LaLu2F3At6 (Cm)

This crystal was modelled from LaFAt2 (R3m; itself a constructed crystal) by replacing 66.7% of the La by Y in an ordered pattern, then replacing Y by Lu.

Our DFT code relaxed the cell in r2SCAN+D3(BJ), with our DFT code's soft PAW datasets, plane waves to 620 eV, Gaussian smearing of 0.02 eV. A copy was also relaxed with the hybrid HSE06+D3(BJ) (our DFT code).

Computing times, on virtual CPUs of a shared AMD EPYC server
Method | k-points | One run
r2SCAN+D3(BJ) (our DFT code) | 4×4×3 | 1.7 min on 2 CPUs
MS2 (VASP) | 4×4×3 | not given
DD-RSH-CAM (VASP) | 2×2×2 | not given
HSE06+D3(BJ) (our DFT code) | 2×2×2 | 87 s on 2 CPUs
One run is the wall time to compute the 12-atom cell from scratch, at fixed geometry with those k-points, plus any analysis of its bands, orbitals and charges, which differs between methods. One run of DD-RSH-CAM (VASP) leaves out the run for its permittivity. Semilocal runs correct the energies, forces and stresses of HSE06+D3(BJ) (our DFT code) for a coarse k-mesh, and a single run's time leaves them out.

Spin-orbit coupling splits the 6p bands of At by 2 eV or more, so the gaps, masses and densities of states of a method without it are rough. HSE06+D3(BJ) (our DFT code): In tests on layered crystals, this functional made a layer's own lattice about 1% too small, and put the layers about 3% too close. The HSE06+D3(BJ) k-mesh is coarse, which can put its gap about 0.05 eV off.

Property | r2SCAN+D3(BJ) | HSE06+D3(BJ)
Band gap (eV) | 2.51 | 2.96
Formation energy (eV/atom) | −2.517 | −2.499
Volume per atom (Å³) | 30.20 | 28.65
Bulk modulus (GPa) | n/a | 34

In r2SCAN+D3(BJ) the valence edge is mainly At p; the conduction edge is mainly Lu d, La d and La f. BEEF-vdW in the program VASP disagrees on the volume per atom, giving 33.32 Å³. The hybrid DD-RSH-CAM in the program VASP disagrees on the band gap, giving 3.72 eV. Local-orbital optB88-vdW in the program CP2K has no result, as it failed a test of convergence.

At 0 K, r2SCAN+D3(BJ) finds no imaginary vibration at the zone centre.

data_LaLu2F3At6
_symmetry_space_group_name_H-M 'Cm'
_symmetry_Int_Tables_number 8
_cell_length_a 7.188
_cell_length_b 12.45
_cell_length_c 8.446
_cell_angle_alpha 90
_cell_angle_beta 106.47
_cell_angle_gamma 90
loop_
_atom_site_label
_atom_site_fract_x
_atom_site_fract_y
_atom_site_fract_z
F1 0.4907 0.1757 0.9994
F2 0.0181 0 0.9997
Lu1 0.1666 0.1666 0.9996
La1 0.6664 0 0.9997
At1 0.4192 0 0.2794
At2 0.4299 0.3296 0.2788
At3 0.244 0.3297 0.7202
At4 0.2324 0 0.72